Relaxed structures: Fd-3m LiZn(100) on P42/mnm IrO2(110)

2 cells of LiZn(100) on 2 of IrO2(110), with [010] along [001]; the film is strained by +4.0% and +4.0% in the plane and −4.0% along its normal. The learned potential PET-MAD placed the film on the substrate, for up to three pairs of terminations. DFT then relaxed up to 6 Å on each side of the interface, with the rest of the substrate held and the rest of the film rigid, and the same atoms of each slab alone.

The strained slab of Fd-3m LiZn(100) alone (16 Li and 16 Zn atoms), relaxed in r2SCAN+rVV10:
32
Lattice="6.3177 0 0 0 6.3217 0 0 0 24" pbc="T T F"
Li 4.295 1.6 6.582
Li 1.137 4.759 6.579
Zn 1.138 1.6 7.032
Zn 4.296 4.76 7.033
Zn 2.715 0.018 8.249
Zn 5.876 3.18 8.249
Li 5.877 0.018 8.374
Li 2.715 3.18 8.375
Zn 4.296 1.599 9.761
Zn 1.137 4.76 9.764
Li 4.296 4.759 9.85
Li 1.137 1.597 9.851
Li 2.719 0.019 11.251
Zn 5.873 0.018 11.26
Zn 2.715 3.178 11.26
Li 5.876 3.178 11.251
Zn 1.136 1.595 12.726
Li 4.295 1.601 12.739
Li 1.136 4.762 12.739
Zn 4.295 4.756 12.726
Li 5.87 0.021 14.102
Li 2.711 3.182 14.102
Zn 2.717 0.018 14.218
Zn 5.876 3.179 14.218
Li 1.139 1.601 15.554
Li 4.298 4.762 15.554
Zn 4.291 1.602 15.664
Zn 1.133 4.763 15.664
Zn 5.874 0.024 16.828
Zn 2.716 3.184 16.828
Li 2.713 0.019 17.265
Li 5.872 3.18 17.265
